Relaxed point defects in YSc2SbO7 (Cmcm)

Each is one defect in a periodic cell, named by the atoms that it adds and removes. Nearby atoms may have rearranged, and its site needn't be the most stable one. Unless it was free, the lattice is the bulk crystal's, which may come from another functional.

Cl in place of one O atom (ClO41Sb6Sc12Y6, charge -1), loosely relaxed in r2SCAN:
66
Lattice="3.5781 -5.0448 -7.2621 3.5781 5.0448 -7.2621 7.1562 0 7.2621" pbc="T T T"
Y 7.207 -0.027 -10.852
Sc 5.31 2.532 -9.251
Sc 5.451 -2.648 -9.052
O 7.195 -1.534 -9.054
O 10.786 0.718 -9.054
O 7.178 1.402 -9.044
O 5.065 -1.267 -7.586
O 5.733 3.717 -7.581
O 9.336 -1.309 -7.468
Y 7.077 -0.026 -7.258
Sb 3.592 -0.02 -7.235
Sb 10.782 -0.034 -7.226
Y 3.59 4.99 -7.23
O 5.686 -3.796 -7.071
O 9.357 1.276 -6.958
O 5.042 1.205 -6.83
Sc 5.228 -2.485 -5.579
O 3.586 -1.113 -5.609
Sc 9.046 -2.389 -5.496
O 7.242 1.495 -5.495
O 3.585 -3.696 -5.421
O 7.142 -1.416 -5.448
O 10.779 -0.765 -5.395
Sc 8.848 2.708 -5.438
O 3.59 3.552 -5.378
Sc 5.519 2.588 -5.325
Sb 3.313 0.44 -3.953
O 5.757 -3.708 -3.879
O 8.617 -3.733 -3.892
O 9.321 1.331 -3.853
O 12.162 1.41 -3.861
Sb 7.162 -5.018 -3.658
O 5.414 1.392 -3.669
Y 7.284 0.103 -3.638
Sb 10.772 0.054 -3.582
O 2.032 -1.119 -3.515
O 9.346 -1.272 -3.359
O 8.572 3.739 -3.392
Cl 4.904 -1.311 -3.289
O 12.268 -1.115 -3.294
O 5.698 3.845 -3.346
O 3.501 0.818 -1.922
Sc 8.841 -2.641 -1.82
O 7.13 -1.548 -1.82
O 10.768 0.846 -1.764
Sc 5.281 2.357 -1.828
Sc 9.1 2.394 -1.78
O 10.742 3.578 -1.836
O 10.642 -3.656 -1.683
O 7.283 1.407 -1.741
Sc 5.581 -2.841 -1.57
O 9.247 -1.224 -0.364
O 5.047 -1.327 -0.208
O 8.657 3.735 -0.202
Sb 3.574 -0.025 -0.108
Y 7.198 -0.018 -0.012
O 4.981 1.291 0.171
O 8.598 -3.748 0.285
O 9.319 1.275 0.346
O 7.104 1.507 1.692
Sc 9.08 -2.392 1.814
O 7.154 -1.401 1.804
O 3.564 -0.742 1.776
Sc 8.789 2.666 1.844
O 8.764 1.516 3.607
Y 7.084 0.027 3.657

Cl in place of one O atom (ClO41Sb6Sc12Y6, atomic moments summing to 0.8 μB), loosely relaxed in r2SCAN:
66
Lattice="3.5781 -5.0448 -7.2621 3.5781 5.0448 -7.2621 7.1562 0 7.2621" pbc="T T T"
Y 7.15 0.14 -10.757
Sc 5.477 -2.646 -9.146
O 7.163 -1.484 -9.138
O 10.748 0.779 -9.083
Sc 5.241 2.465 -9.088
O 7.138 1.443 -9.013
O 5.032 -1.285 -7.606
O 9.241 -1.252 -7.512
O 5.759 3.709 -7.503
Y 7.103 -0.071 -7.285
Sb 10.721 0.007 -7.269
Sb 3.575 -0.026 -7.246
O 5.653 -3.773 -7.047
O 9.365 1.374 -7.042
O 5.055 1.219 -6.886
Sc 8.94 -2.369 -5.487
O 7.09 -1.444 -5.455
O 3.561 -1.032 -5.549
O 7.337 1.372 -5.479
Sc 8.935 2.676 -5.469
O 3.566 -3.674 -5.424
Sc 5.214 -2.435 -5.431
O 10.648 -0.763 -5.435
Sc 5.808 2.518 -5.389
Cl 3.578 3.41 -5.43
O 5.678 -3.754 -3.851
O 8.535 -3.682 -3.89
Sb 3.573 0.072 -3.758
O 5.287 1.328 -3.771
O 12.195 1.307 -3.841
O 9.346 1.38 -3.844
Sb 7.164 -5.03 -3.635
Y 7.134 -0.037 -3.596
Sb 10.716 0.035 -3.601
O 2.109 -1.287 -3.396
O 5.005 -1.306 -3.405
O 12.138 -1.258 -3.388
O 9.255 -1.247 -3.38
O 5.757 3.764 -3.381
O 8.625 3.781 -3.375
Sc 8.801 -2.636 -1.865
O 3.55 0.791 -1.868
O 10.679 -3.598 -1.845
Sc 5.477 -2.618 -1.814
O 7.133 -1.49 -1.838
O 10.737 0.832 -1.769
O 7.203 1.402 -1.772
Sc 5.264 2.377 -1.835
Sc 9.053 2.409 -1.802
O 10.724 3.609 -1.77
O 9.262 -1.278 -0.342
O 5.056 -1.245 -0.261
O 8.537 3.714 -0.229
Y 10.712 -4.893 -0.111
Y 7.193 -0.053 -0.04
Sb 3.567 0.014 -0.046
O 8.626 -3.767 0.238
O 4.931 1.375 0.194
O 9.257 1.242 0.341
Sc 9.075 -2.431 1.827
O 7.204 -1.44 1.805
O 3.649 -0.772 1.799
O 6.97 1.383 1.761
Sc 8.494 2.533 1.849
O 9.02 1.335 3.451
Y 7.162 -0.04 3.636

Cl in place of one O atom (ClO41Sb6Sc12Y6, charge -3), loosely relaxed in r2SCAN:
66
Lattice="3.5781 -5.0448 -7.2621 3.5781 5.0448 -7.2621 7.1562 0 7.2621" pbc="T T T"
Y 7.115 0.115 -10.994
O 7.184 -1.252 -9.261
O 7.125 1.536 -9.199
Sc 5.479 -2.472 -9.101
O 10.734 0.703 -9.089
Sc 5.255 2.576 -9.078
O 9.261 -1.326 -7.582
O 5.757 3.75 -7.489
O 5.442 -1.468 -7.299
Sb 10.693 -0.053 -7.262
Y 7.132 -0.012 -7.323
Y 3.625 -4.934 -7.183
O 5.025 1.283 -7.24
O 9.272 1.281 -7.072
O 5.682 -4.009 -6.622
O 3.577 -3.353 -5.457
O 10.62 -0.889 -5.475
Cl 3.571 -0.48 -5.457
O 7.04 1.429 -5.511
Sc 5.413 2.535 -5.475
Sc 8.789 2.599 -5.523
O 3.577 3.628 -5.457
Sc 9.099 -2.451 -5.388
Sc 5.396 -2.383 -5.425
O 7.358 -1.406 -5.426
O 12.211 1.034 -4.281
O 9.192 1.161 -4.165
O 5.724 -3.842 -3.858
O 8.62 -3.769 -3.843
Sb 10.694 0.014 -3.728
O 2.126 1.277 -3.668
O 4.993 1.267 -3.701
Sb 7.193 4.992 -3.655
O 5.303 -1.381 -3.569
Y 7.148 -0.013 -3.639
O 5.76 3.685 -3.502
O 12.125 -1.311 -3.439
O 8.617 3.711 -3.337
O 9.315 -1.262 -3.233
Sb 3.559 -0.071 -3.088
O 10.744 1.3 -2.204
Sc 5.498 -2.651 -1.957
Sc 5.257 2.494 -1.931
O 7.155 -1.502 -1.825
O 7.152 1.452 -1.827
O 10.765 -3.509 -1.714
Sc 8.814 -2.651 -1.688
Sc 9.05 2.493 -1.725
O 10.7 3.791 -1.657
O 3.568 1.304 -1.444
Sb 10.756 -0.065 -0.562
O 4.993 -1.262 -0.417
O 8.543 3.678 -0.151
O 9.004 -1.387 -0.083
Y 7.166 -0.011 -0.012
O 9.313 1.263 0.043
Sb 3.617 0.018 0.073
O 8.588 -3.849 0.209
O 5.124 1.159 0.514
Sc 8.914 -2.387 1.77
O 6.954 -1.404 1.775
O 3.686 -0.889 1.82
Sc 8.891 2.548 1.834
O 7.273 1.43 1.86
O 8.871 -1.469 3.648
Y 7.18 -0.007 3.671

Cl in place of one O atom (ClO41Sb6Sc12Y6, charge -2, atomic moments summing to 0.8 μB), loosely relaxed in r2SCAN:
66
Lattice="3.5781 -5.0448 -7.2621 3.5781 5.0448 -7.2621 7.1562 0 7.2621" pbc="T T T"
Y 7.113 0.095 -10.965
O 7.172 -1.27 -9.206
O 7.128 1.53 -9.178
Sc 5.491 -2.531 -9.105
O 10.722 0.709 -9.095
Sc 5.254 2.56 -9.093
O 9.273 -1.333 -7.554
O 5.729 3.807 -7.546
O 5.234 -1.363 -7.381
Y 7.137 0.023 -7.323
Sb 10.7 -0.044 -7.268
Y 3.634 -4.964 -7.202
O 5.015 1.306 -7.181
O 9.259 1.267 -7.058
O 5.689 -3.906 -6.734
O 3.574 -3.393 -5.459
O 7.302 -1.41 -5.49
O 10.652 -0.877 -5.476
O 7.06 1.439 -5.487
Sc 8.79 2.611 -5.518
Sc 5.368 -2.393 -5.407
Sc 9.093 -2.436 -5.406
Cl 3.544 -0.517 -5.394
Sc 5.409 2.531 -5.392
O 3.578 3.629 -5.441
O 7.207 4.162 -5.447
O 12.207 1.064 -4.208
O 9.225 1.207 -4.104
O 5.712 -3.848 -3.884
O 8.603 -3.754 -3.843
Sb 10.694 -0.001 -3.726
O 2.139 1.278 -3.663
O 5.008 1.262 -3.705
Sb 7.186 4.998 -3.658
O 5.335 -1.39 -3.556
Y 7.154 -0.022 -3.641
O 5.751 3.693 -3.47
O 12.115 -1.311 -3.391
O 8.617 3.717 -3.369
O 9.296 -1.275 -3.283
Sb 3.573 -0.069 -3.059
O 10.747 1.154 -2.107
Sc 5.503 -2.643 -1.938
Sc 5.275 2.498 -1.901
Sc 8.821 -2.682 -1.753
O 7.175 -1.506 -1.779
O 7.156 1.439 -1.824
O 10.759 -3.554 -1.747
Sc 9.045 2.476 -1.745
O 10.683 3.724 -1.686
O 3.615 1.29 -1.463
O 4.984 -1.27 -0.396
Sb 10.761 -0.027 -0.44
O 9.173 -1.362 -0.169
O 8.551 3.693 -0.177
Y 7.162 -0.002 -0.009
Sb 3.609 0.024 0.074
O 9.309 1.276 0.093
O 8.574 -3.812 0.201
O 5.13 1.146 0.52
O 7.002 -1.421 1.731
Sc 8.927 -2.413 1.783
Sc 8.886 2.553 1.846
O 7.261 1.442 1.872
O 8.872 -1.47 3.66
Y 7.181 -0.021 3.655

Cl in place of one O atom (ClO111Sb16Sc32Y16, charge +1), relaxed in r2SCAN:
176
Lattice="14.3125 0 0 7.1562 -10.0895 -7.2621 7.1562 10.0895 -7.2621" pbc="T T T"
Sc 16.221 -2.4 -12.706
Sc 19.565 -2.399 -12.702
Sc 23.377 -2.393 -12.718
Sc 26.724 -2.388 -12.705
O 14.318 -1.396 -12.711
O 21.477 -1.417 -12.714
O 17.905 -0.794 -12.724
O 25.054 -0.767 -12.715
O 14.315 1.522 -12.749
O 21.465 1.482 -12.711
O 16.465 1.225 -11.273
O 12.869 -3.745 -11.152
O 22.907 -3.747 -11.157
O 23.621 1.303 -11.156
O 15.753 -3.753 -11.144
O 20.018 -3.743 -11.136
O 12.206 1.317 -11.13
O 19.341 1.302 -11.116
Sb 10.751 0.011 -10.901
Y 14.361 0.018 -10.903
Sb 17.9 -0.01 -10.911
Y 21.484 -0.006 -10.895
O 12.189 -1.286 -10.653
O 19.347 -1.294 -10.65
O 12.812 3.824 -10.672
O 16.463 -1.315 -10.64
O 23.618 -1.288 -10.649
Cl 15.78 3.657 -10.574
O 22.916 3.746 -10.64
O 20.018 3.777 -10.626
O 10.72 -6.529 -9.078
O 17.883 -6.537 -9.085
O 14.299 -4.268 -9.082
O 21.475 -4.265 -9.087
O 10.742 -3.626 -9.089
O 17.891 -3.631 -9.082
Sc 15.983 -2.653 -9.084
Sc 19.804 -2.661 -9.1
Sc 12.644 -2.646 -9.099
Sc 23.15 -2.642 -9.095
O 14.314 -1.484 -9.082
O 21.474 -1.493 -9.085
O 17.863 0.724 -9.062
O 10.744 0.778 -9.082
O 21.487 1.407 -9.081
Sc 9.069 2.388 -9.071
Sc 12.413 2.408 -9.085
Sc 19.576 2.379 -9.072
O 10.739 3.547 -9.076
O 14.263 5.837 -9.099
O 21.468 5.825 -9.084
O 17.901 6.44 -9.111
O 10.713 6.456 -9.064
Sc 15.977 7.446 -9.089
Sc 23.142 7.444 -9.075
Sc 19.802 7.459 -9.062
O 14.37 1.405 -9.032
O 17.892 3.485 -9.006
Sc 12.607 7.476 -9.046
Sc 16.296 2.222 -8.705
O 8.583 -6.359 -7.518
O 12.864 -6.346 -7.518
O 15.744 -6.342 -7.52
O 20.027 -6.336 -7.525
O 9.295 -1.294 -7.516
O 12.18 -1.297 -7.514
O 16.45 -1.303 -7.504
O 19.355 -1.32 -7.512
O 12.884 3.747 -7.533
O 20.034 3.747 -7.516
O 8.603 3.752 -7.518
O 9.306 8.775 -7.522
O 12.2 8.796 -7.504
O 16.455 8.785 -7.52
O 19.336 8.799 -7.516
O 15.766 3.734 -7.425
Y 10.743 -5.034 -7.277
Sb 14.301 -5.047 -7.266
Y 17.878 -5.046 -7.274
Sb 21.467 -5.036 -7.278
Y 7.176 0.005 -7.269
Sb 10.735 0.005 -7.269
Sb 7.158 5.045 -7.264
Y 10.724 5.045 -7.258
Y 17.906 5.047 -7.259
Sb 14.306 5.05 -7.269
Sb 10.745 10.066 -7.278
Y 14.257 -0.038 -7.249
Sb 17.92 -0.047 -7.247
O 9.271 -8.835 -7.102
O 15.758 6.334 -7.051
O 12.155 -8.796 -6.997
O 16.434 -8.802 -7.022
O 19.323 -8.791 -7.012
O 8.617 -3.758 -7.032
O 12.85 -3.756 -7.011
O 15.732 -3.747 -7.018
O 20.03 -3.744 -7.015
O 9.293 1.297 -7.017
O 12.184 1.294 -7.022
O 19.342 1.276 -7.027
O 8.593 6.342 -7.008
O 12.865 6.339 -7.003
O 20.025 6.344 -7.016
O 16.492 1.25 -6.891
Sc 8.871 -7.517 -5.646
Sc 12.637 -7.46 -5.455
Sc 5.471 -7.428 -5.464
Sc 15.983 -7.45 -5.466
O 17.875 -6.456 -5.457
O 10.746 -6.448 -5.463
O 17.869 -3.552 -5.496
Sc 9.05 -2.378 -5.476
Sc 12.402 -2.379 -5.463
Sc 16.209 -2.4 -5.459
Sc 19.524 -2.35 -5.506
O 7.142 -1.415 -5.459
O 10.737 -0.772 -5.455
O 7.156 1.487 -5.452
Sc 5.484 2.649 -5.455
O 10.734 3.628 -5.45
O 17.891 6.54 -5.455
O 7.114 -5.759 -5.448
O 14.305 -5.826 -5.445
O 10.729 -3.551 -5.415
O 14.297 -1.417 -5.447
O 17.906 -0.795 -5.435
O 14.312 1.495 -5.447
Sc 8.826 2.649 -5.444
Sc 12.636 2.647 -5.445
Sc 15.97 2.678 -5.372
O 17.893 3.638 -5.442
O 7.155 4.269 -5.449
O 14.284 4.284 -5.448
O 10.734 6.53 -5.447
O 15.767 -3.752 -3.885
O 8.483 -3.694 -3.93
O 12.898 -3.74 -3.905
O 5.532 -3.625 -3.86
O 4.997 1.319 -3.907
O 9.287 1.292 -3.885
O 12.172 1.292 -3.89
O 16.433 1.299 -3.848
Y 10.935 -4.98 -3.667
Sb 6.952 -4.85 -3.708
Sb 14.332 -5.045 -3.633
Y 17.82 -5.043 -3.635
Sb 3.575 0.009 -3.625
Y 7.143 0 -3.633
Sb 10.73 -0.003 -3.634
Y 14.302 0.001 -3.633
Sb 7.154 5.044 -3.635
Y 10.726 5.042 -3.635
Y 3.591 5.055 -3.638
Sb 14.303 5.052 -3.638
O 9.292 -1.304 -3.392
O 12.173 -1.301 -3.382
O 16.446 -1.291 -3.385
O 8.594 3.746 -3.386
O 5.707 3.757 -3.381
O 12.868 3.752 -3.38
O 15.748 3.752 -3.395
O 5.032 -1.237 -3.344
Sc 1.903 2.382 -1.852
O 7.158 -1.493 -1.815
O 14.311 -1.483 -1.816
O 3.606 0.78 -1.816
O 10.732 0.774 -1.821
O 7.142 1.411 -1.821
O 14.3 1.413 -1.826
Sc 5.246 2.402 -1.825
Sc 9.054 2.395 -1.826
Sc 12.401 2.399 -1.824
Y 7.166 -0.002 -0.005
Sb 10.73 0.002 -0.007
Y 14.286 -0.01 -0.017
